Relaxed structures from a DFT study of Al(C2H5)2(acac) adsorbed on Al/Sc-terminated Al3Sc(111)

They can include metastable forms and reference structures, such as a clean host or a free molecule. Learned potentials proposed many of the starting structures, and made any amorphous part.

A slab (Al85C9H17O2Sc28), relaxed in rev-vdW-DF2 with the first 56 atoms held:
141
Lattice="15.3199 0 0 -7.66 13.2674 0 0 0 27.5" pbc="T T F"
Sc 0 0 6
Al 7.66 0 6
Al 2.736 0.948 6
Al 10.396 0.948 6
Sc 5.471 1.895 6
Al 13.131 1.895 6
Al 0.547 2.843 6
Al 8.207 2.843 6
Al 3.283 3.791 6
Sc 10.943 3.791 6
Al -1.641 4.738 6
Al 6.019 4.738 6
Sc 1.094 5.686 6
Al 8.754 5.686 6
Al -3.83 6.634 6
Al 3.83 6.634 6
Al -1.094 7.581 6
Sc 6.566 7.581 6
Al 1.641 8.529 6
Al 9.301 8.529 6
Sc -3.283 9.477 6
Al 4.377 9.477 6
Al -0.547 10.424 6
Al 7.113 10.424 6
Al -5.471 11.372 6
Sc 2.189 11.372 6
Al -2.736 12.32 6
Al 4.924 12.32 6
Al 6.019 0.316 8.364
Al 13.678 0.316 8.364
Al 1.094 1.264 8.364
Sc 8.754 1.264 8.364
Al 3.83 2.211 8.364
Al 11.49 2.211 8.364
Sc -1.094 3.159 8.364
Al 6.566 3.159 8.364
Al 1.641 4.107 8.364
Al 9.301 4.107 8.364
Sc 4.377 5.054 8.364
Al 12.037 5.054 8.364
Al -0.547 6.002 8.364
Al 7.113 6.002 8.364
Al 2.189 6.95 8.364
Sc 9.848 6.95 8.364
Al -2.736 7.897 8.364
Al 4.924 7.897 8.364
Sc 0 8.845 8.364
Al 7.66 8.845 8.364
Al -4.924 9.793 8.364
Al 2.736 9.793 8.364
Al -2.189 10.74 8.364
Sc 5.471 10.74 8.364
Al 0.547 11.688 8.364
Al 8.207 11.688 8.364
Sc -4.377 12.636 8.364
Al 3.283 12.636 8.364
Sc 2.194 2.534 10.714
Sc 7.656 4.425 10.713
Sc -2.183 6.321 10.725
Sc 3.283 8.209 10.707
Sc 8.76 10.102 10.718
Sc -1.107 12.001 10.701
Al 4.351 0.61 10.773
Sc 12.031 0.619 10.845
Al -0.533 1.588 10.757
Al 7.136 1.574 10.775
Al 9.83 2.532 10.753
Al 4.913 3.509 10.767
Al 12.605 3.48 10.762
Al -0.027 4.393 10.785
Al 2.772 5.37 10.776
Al 10.391 5.39 10.784
Al 5.455 6.296 10.774
Al 0.537 7.302 10.78
Al 8.245 7.255 10.78
Al -4.393 8.182 10.778
Al -1.606 9.154 10.781
Al 6.007 9.192 10.784
Al 1.08 10.103 10.79
Al 3.846 11.039 10.794
Al -3.839 11.081 10.772
Al 6.585 11.992 10.764
Al -5.985 12.949 10.779
Al 1.622 12.955 10.776
Sc 5.451 1.908 13.055
Al 13.235 2.01 13.085
Sc 10.943 3.768 13.109
Sc 1.103 5.703 13.064
Sc 6.574 7.565 13.068
Sc -3.277 9.467 13.065
Sc 0.054 0.007 13.169
Al 7.591 0.024 13.174
Al 2.776 0.932 13.21
Al 10.278 0.914 13.219
Al 8.175 2.835 13.191
Al 0.568 2.899 13.205
Al 1.613 8.53 13.236
Al 4.379 9.453 13.196
Al -0.561 10.407 13.233
Al 7.114 10.393 13.181
Al -5.412 11.374 13.211
Sc 2.173 11.412 13.159
Al 3.296 3.824 13.261
Al -1.628 4.743 13.276
Al 6.001 4.744 13.258
Al 8.767 5.693 13.251
Al 3.837 6.626 13.256
Al 11.474 6.629 13.263
Al -1.073 7.601 13.264
Al 9.314 8.501 13.261
Al 5.004 12.186 13.284
Al -2.747 12.321 13.26
O 4.549 12.6 15.066
C 3.126 12.913 15.056
H 0 0.937 15.176
H 7.756 12.364 15.23
H 2.333 10.823 15.274
C 10.501 1.025 15.536
H 9.439 1.278 15.615
C 15.186 0.024 15.812
H 11.544 4.067 15.814
C 2.338 11.832 15.774
H 1.298 12.14 15.944
C 11.388 1.945 16.091
H 9.874 3.501 16.198
O 12.649 1.691 16.364
C 10.941 3.342 16.403
Al 5.628 13.262 16.434
H 1.936 0.157 16.557
H 2.807 11.615 16.748
C 0.904 0.121 16.944
H 4.921 10.318 17.138
H 0.746 1.027 17.549
H 11.153 3.583 17.456
H -6.83 12.524 17.622
H 6.587 10.585 17.659
C 5.535 10.771 17.935
C 5.249 12.278 18.096
H 4.205 12.433 18.424
H 5.341 10.198 18.857
H 5.866 12.684 18.918

A slab (Al85C9H17O2Sc28), relaxed in rev-vdW-DF2 with the first 56 atoms held:
141
Lattice="15.3199 0 0 -7.66 13.2674 0 0 0 27.5" pbc="T T F"
Sc 0 0 6
Al 7.66 0 6
Al 2.736 0.948 6
Al 10.396 0.948 6
Sc 5.471 1.895 6
Al 13.131 1.895 6
Al 0.547 2.843 6
Al 8.207 2.843 6
Al 3.283 3.791 6
Sc 10.943 3.791 6
Al -1.641 4.738 6
Al 6.019 4.738 6
Sc 1.094 5.686 6
Al 8.754 5.686 6
Al -3.83 6.634 6
Al 3.83 6.634 6
Al -1.094 7.581 6
Sc 6.566 7.581 6
Al 1.641 8.529 6
Al 9.301 8.529 6
Sc -3.283 9.477 6
Al 4.377 9.477 6
Al -0.547 10.424 6
Al 7.113 10.424 6
Al -5.471 11.372 6
Sc 2.189 11.372 6
Al -2.736 12.32 6
Al 4.924 12.32 6
Al 6.019 0.316 8.364
Al 13.678 0.316 8.364
Al 1.094 1.264 8.364
Sc 8.754 1.264 8.364
Al 3.83 2.211 8.364
Al 11.49 2.211 8.364
Sc -1.094 3.159 8.364
Al 6.566 3.159 8.364
Al 1.641 4.107 8.364
Al 9.301 4.107 8.364
Sc 4.377 5.054 8.364
Al 12.037 5.054 8.364
Al -0.547 6.002 8.364
Al 7.113 6.002 8.364
Al 2.189 6.95 8.364
Sc 9.848 6.95 8.364
Al -2.736 7.897 8.364
Al 4.924 7.897 8.364
Sc 0 8.845 8.364
Al 7.66 8.845 8.364
Al -4.924 9.793 8.364
Al 2.736 9.793 8.364
Al -2.189 10.74 8.364
Sc 5.471 10.74 8.364
Al 0.547 11.688 8.364
Al 8.207 11.688 8.364
Sc -4.377 12.636 8.364
Al 3.283 12.636 8.364
Sc 12.044 0.64 10.712
Sc 2.195 2.53 10.716
Sc 7.669 4.416 10.708
Al 2.735 5.354 10.74
Sc -2.197 6.321 10.723
Sc 8.769 10.121 10.702
Al 3.839 11.074 10.744
Sc -1.091 12.005 10.711
Al 4.364 0.611 10.777
Al -0.552 1.611 10.768
Al 7.153 1.569 10.775
Al 9.833 2.504 10.778
Al 4.918 3.51 10.785
Al 12.614 3.472 10.774
Al -0.029 4.394 10.755
Al 10.382 5.406 10.778
Al 5.47 6.301 10.799
Al 0.522 7.266 10.751
Al 8.225 7.271 10.793
Al -4.4 8.192 10.783
Al -1.6 9.155 10.788
Al 6.036 9.166 10.763
Al 1.078 10.107 10.776
Al -3.832 11.088 10.772
Al 6.55 11.984 10.782
Al -5.973 12.954 10.772
Al 1.642 12.978 10.775
Sc 3.263 8.21 10.919
Sc 0.026 0.024 13.053
Sc 5.489 1.883 13.063
Sc 10.942 3.789 13.065
Sc 1.068 5.653 13.076
Sc -3.291 9.484 13.064
Al 4.531 9.568 13.131
Sc 2.222 11.377 13.104
Al 7.686 0.025 13.234
Al 10.396 0.958 13.25
Al 0.511 2.832 13.2
Al 3.291 3.762 13.204
Al -1.66 4.701 13.216
Al 6.048 4.715 13.191
Al 8.784 5.703 13.238
Al -1.121 7.576 13.23
Sc 6.56 7.622 13.172
Al 9.321 8.53 13.227
Al -0.558 10.438 13.195
Al 7.174 10.488 13.191
Al 4.968 12.357 13.208
Al 2.762 0.935 13.259
Al 13.147 1.914 13.262
Al 8.222 2.825 13.252
Al 3.849 6.443 13.279
Al 11.465 6.644 13.265
Al -5.444 11.404 13.256
Al -2.739 12.321 13.258
Al 1.467 8.529 13.353
H 0.531 5.246 15.12
O 3.985 6.992 15.097
C 4.85 8.156 15.102
H 6.795 7.082 15.312
O 1.908 8.66 15.285
H 1.476 11.389 15.325
C 4.195 9.395 15.506
C 2.844 9.678 15.491
C 6.143 7.844 15.821
H 4.86 10.208 15.81
C 1.123 5.604 15.995
H 6.742 8.747 15.996
C 2.274 10.964 15.989
Al 2.448 7.08 16.131
H 2.497 3.894 16.169
H 3.051 11.72 16.154
H 0.305 6.047 16.602
C 1.658 4.352 16.718
H 0.88 3.578 16.821
H 5.922 7.362 16.79
H 1.731 10.789 16.934
H 2.019 4.594 17.73
C 2.895 7.476 18.014
H 3.582 8.339 18.075
H 3.467 6.628 18.435
H 1.065 8.593 18.514
H 0.983 6.875 18.922
C 1.659 7.745 18.893
H 1.924 7.979 19.937

A slab (Al85C9H17O2Sc28), relaxed in rev-vdW-DF2 with the first 56 atoms held:
141
Lattice="15.3199 0 0 -7.66 13.2674 0 0 0 27.5" pbc="T T F"
Sc 0 0 6
Al 7.66 0 6
Al 2.736 0.948 6
Al 10.396 0.948 6
Sc 5.471 1.895 6
Al 13.131 1.895 6
Al 0.547 2.843 6
Al 8.207 2.843 6
Al 3.283 3.791 6
Sc 10.943 3.791 6
Al -1.641 4.738 6
Al 6.019 4.738 6
Sc 1.094 5.686 6
Al 8.754 5.686 6
Al -3.83 6.634 6
Al 3.83 6.634 6
Al -1.094 7.581 6
Sc 6.566 7.581 6
Al 1.641 8.529 6
Al 9.301 8.529 6
Sc -3.283 9.477 6
Al 4.377 9.477 6
Al -0.547 10.424 6
Al 7.113 10.424 6
Al -5.471 11.372 6
Sc 2.189 11.372 6
Al -2.736 12.32 6
Al 4.924 12.32 6
Al 6.019 0.316 8.364
Al 13.678 0.316 8.364
Al 1.094 1.264 8.364
Sc 8.754 1.264 8.364
Al 3.83 2.211 8.364
Al 11.49 2.211 8.364
Sc -1.094 3.159 8.364
Al 6.566 3.159 8.364
Al 1.641 4.107 8.364
Al 9.301 4.107 8.364
Sc 4.377 5.054 8.364
Al 12.037 5.054 8.364
Al -0.547 6.002 8.364
Al 7.113 6.002 8.364
Al 2.189 6.95 8.364
Sc 9.848 6.95 8.364
Al -2.736 7.897 8.364
Al 4.924 7.897 8.364
Sc 0 8.845 8.364
Al 7.66 8.845 8.364
Al -4.924 9.793 8.364
Al 2.736 9.793 8.364
Al -2.189 10.74 8.364
Sc 5.471 10.74 8.364
Al 0.547 11.688 8.364
Al 8.207 11.688 8.364
Sc -4.377 12.636 8.364
Al 3.283 12.636 8.364
Al -0.527 1.582 10.749
Sc 2.191 2.533 10.716
Sc 7.649 4.432 10.701
Sc -2.184 6.329 10.709
Sc 3.285 8.22 10.712
Sc 8.761 10.103 10.723
Sc -1.097 12.005 10.71
Al 1.629 12.949 10.737
Al 4.36 0.612 10.768
Al 7.146 1.578 10.78
Al 9.84 2.539 10.765
Al 4.91 3.512 10.768
Al 12.608 3.482 10.8
Al -0.025 4.404 10.782
Al 2.77 5.375 10.776
Al 10.389 5.38 10.788
Al 5.449 6.303 10.774
Al 0.542 7.302 10.771
Al 8.245 7.258 10.781
Al -4.397 8.183 10.781
Al -1.607 9.159 10.777
Al 6.009 9.198 10.781
Al 1.072 10.093 10.774
Al 3.849 11.046 10.77
Al -3.834 11.08 10.772
Al 6.582 11.989 10.761
Al -5.972 12.942 10.763
Sc 12.052 0.621 10.926
Al 10.247 1.035 13.138
Sc 5.448 1.909 13.053
Sc 1.103 5.714 13.061
Sc 6.569 7.576 13.063
Sc -3.272 9.475 13.064
Sc 2.171 11.399 13.09
Sc -7.59 13.263 13.12
Al 7.612 0.026 13.204
Al 2.79 0.923 13.188
Al 0.569 2.894 13.163
Al 8.13 2.864 13.185
Sc 10.914 3.769 13.167
Al -1.637 4.777 13.199
Al 8.747 5.711 13.227
Al 11.47 6.653 13.24
Al 1.614 8.546 13.234
Al 4.372 9.474 13.2
Al -0.547 10.416 13.248
Al 7.123 10.403 13.19
Al -5.41 11.373 13.22
Al 13.274 2.014 13.307
Al 3.288 3.827 13.264
Al 5.988 4.753 13.258
Al 3.836 6.635 13.255
Al -1.08 7.607 13.253
Al 9.314 8.507 13.266
Al -2.74 12.325 13.263
Al 4.998 12.186 13.378
H 0.349 0.938 15.143
O 12.733 1.859 15.138
C 11.292 2.035 15.116
H 7.664 12.413 15.216
H 11.234 4.26 15.304
H 2.497 10.772 15.312
O 4.654 12.501 15.328
C 10.537 0.851 15.52
C 3.304 12.806 15.516
C -0.051 0.11 15.782
H 9.498 1.026 15.811
C 10.907 3.316 15.821
H 9.825 3.378 15.995
C 2.457 11.67 15.984
H 1.412 11.97 16.13
Al 13.372 0.496 16.225
H -5.707 13.075 16.63
H 11.434 3.38 16.789
H 2.855 11.271 16.933
C -6.741 13.246 16.97
H 0.917 0.888 17.59
H -7.02 12.404 17.621
C 12.816 0.697 18.105
H 11.796 1.117 18.168
H 4.567 11.882 18.514
H 13.468 1.458 18.573
H 6.243 12.241 18.938
C 5.226 12.662 18.927
H 4.928 12.811 19.977

A slab (Al85C9H17O2Sc28), relaxed in rev-vdW-DF2 with the first 56 atoms held:
141
Lattice="15.3199 0 0 -7.66 13.2674 0 0 0 27.5" pbc="T T F"
Sc 0 0 6
Al 7.66 0 6
Al 2.736 0.948 6
Al 10.396 0.948 6
Sc 5.471 1.895 6
Al 13.131 1.895 6
Al 0.547 2.843 6
Al 8.207 2.843 6
Al 3.283 3.791 6
Sc 10.943 3.791 6
Al -1.641 4.738 6
Al 6.019 4.738 6
Sc 1.094 5.686 6
Al 8.754 5.686 6
Al -3.83 6.634 6
Al 3.83 6.634 6
Al -1.094 7.581 6
Sc 6.566 7.581 6
Al 1.641 8.529 6
Al 9.301 8.529 6
Sc -3.283 9.477 6
Al 4.377 9.477 6
Al -0.547 10.424 6
Al 7.113 10.424 6
Al -5.471 11.372 6
Sc 2.189 11.372 6
Al -2.736 12.32 6
Al 4.924 12.32 6
Al 6.019 0.316 8.364
Al 13.678 0.316 8.364
Al 1.094 1.264 8.364
Sc 8.754 1.264 8.364
Al 3.83 2.211 8.364
Al 11.49 2.211 8.364
Sc -1.094 3.159 8.364
Al 6.566 3.159 8.364
Al 1.641 4.107 8.364
Al 9.301 4.107 8.364
Sc 4.377 5.054 8.364
Al 12.037 5.054 8.364
Al -0.547 6.002 8.364
Al 7.113 6.002 8.364
Al 2.189 6.95 8.364
Sc 9.848 6.95 8.364
Al -2.736 7.897 8.364
Al 4.924 7.897 8.364
Sc 0 8.845 8.364
Al 7.66 8.845 8.364
Al -4.924 9.793 8.364
Al 2.736 9.793 8.364
Al -2.189 10.74 8.364
Sc 5.471 10.74 8.364
Al 0.547 11.688 8.364
Al 8.207 11.688 8.364
Sc -4.377 12.636 8.364
Al 3.283 12.636 8.364
Sc 12.037 0.642 10.724
Sc 2.195 2.524 10.731
Al 9.839 2.507 10.738
Al 4.913 3.471 10.715
Al 12.641 3.463 10.746
Al 10.405 5.381 10.748
Al -4.362 8.207 10.728
Sc 3.266 8.224 10.708
Sc 8.753 10.108 10.741
Sc -1.092 12.009 10.732
Al 6.546 12.014 10.737
Al 4.356 0.597 10.762
Al -0.55 1.608 10.767
Al 7.15 1.575 10.756
Al -0.012 4.403 10.775
Sc 7.657 4.44 10.815
Al 2.756 5.365 10.777
Sc -2.2 6.316 10.75
Al 5.445 6.303 10.846
Al 0.525 7.291 10.771
Al -1.596 9.159 10.769
Al 6.015 9.156 10.781
Al 1.067 10.092 10.78
Al -3.833 11.086 10.765
Al 3.87 11.059 10.775
Al -5.979 12.949 10.777
Al 1.632 12.986 10.778
Al 8.263 7.261 10.88
Sc 5.471 1.895 13.026
Sc 11.01 3.738 13.005
Sc -3.254 9.49 13.039
Sc 0.006 0.02 13.055
Al 8.268 2.759 13.142
Sc 1.065 5.691 13.067
Al 7.015 10.569 13.08
Sc 2.184 11.378 13.064
Al 3.296 3.817 13.203
Al 5.918 4.709 13.23
Al 11.457 6.632 13.247
Al 3.721 6.688 13.176
Sc 6.556 7.574 13.217
Al 1.59 8.541 13.242
Al 9.422 8.581 13.163
Al 4.368 9.543 13.157
Al -5.443 11.394 13.231
Al 7.673 0.017 13.282
Al 2.749 0.921 13.259
Al 10.391 0.937 13.265
Al 13.168 1.904 13.267
Al 0.543 2.855 13.274
Al -1.621 4.709 13.252
Al -1.093 7.601 13.274
Al -0.541 10.416 13.283
Al -2.749 12.336 13.274
Al 4.913 12.335 13.282
Al 8.922 5.55 13.415
O 8.057 8.461 14.483
O 6.425 5.91 14.734
C 7.865 5.708 15.262
H 7.514 3.549 15.492
Al 4.845 6.469 15.68
C 8.34 8.119 15.789
H 5.715 8.931 15.889
H 3.262 3.454 15.986
C 7.879 4.416 16.067
C 8.245 6.827 16.155
H 9.569 9.811 16.227
H 4.993 3.194 16.254
H 4.019 8.792 16.284
H 8.909 4.193 16.386
C 4.999 8.305 16.455
C 4.083 3.63 16.702
C 8.71 9.267 16.66
H 7.876 9.987 16.723
H 7.25 4.506 16.971
C 4.248 5.119 17.008
H 8.495 6.584 17.193
H 3.305 5.518 17.428
H 3.85 3.039 17.604
H 8.968 8.931 17.672
H 4.989 5.248 17.824
C 5.334 8.341 17.956
H 6.304 7.865 18.17
H 5.382 9.371 18.346
H 4.576 7.807 18.549
